Relaxed surfaces of Pt10Sn3In3 (R3m)

Miller indices refer to the conventional cell with roughly a = 5.5 Å, c = 34.4 Å. A slab's termination, or an adsorbate's site, needn't be the most stable one. Unless it was free, the lattice is the bulk crystal's, which may come from another functional.

A (0001) slab (3 In, 10 Pt and 3 Sn atoms), relaxed in r2SCAN with the first 4 atoms held:
16
Lattice="5.5788 0 0 -2.7894 4.8314 0 0 0 23.5592" pbc="T T F"
Pt -1.388 2.419 11.676
Pt 1.388 2.419 11.676
Pt 0 4.824 11.676
Sn 0 0 11.895
In 0 0 7.039
Pt 2.789 0 7.315
Pt -1.395 2.416 7.315
Pt 1.395 2.416 7.315
In 2.789 1.61 9.473
In 0 3.221 9.458
Pt 1.415 0.817 14.196
Pt 4.164 0.817 14.196
Pt 0 3.221 14.178
Pt 2.789 3.197 14.196
Sn 0 0 16.357
Sn 2.789 1.61 16.426

A (0001) slab (3 In, 10 Pt and 3 Sn atoms), relaxed in r2SCAN with the first 6 atoms held:
16
Lattice="5.5788 0 0 -2.7894 4.8314 0 0 0 25.7314" pbc="T T F"
In 0 0 11.689
In 0 3.221 11.718
Pt 0 1.603 13.913
Pt -1.401 4.03 13.913
Pt 1.401 4.03 13.913
Sn 2.789 1.61 14.133
Sn 0 0 7.344
In 2.789 1.61 9.299
Pt 0 1.661 9.438
Pt -1.351 4.001 9.438
Pt 1.351 4.001 9.438
Pt 0 0 16.402
Pt -1.353 2.44 16.433
Pt 1.353 2.44 16.433
Pt 0 4.783 16.433
Sn 2.789 1.61 18.488
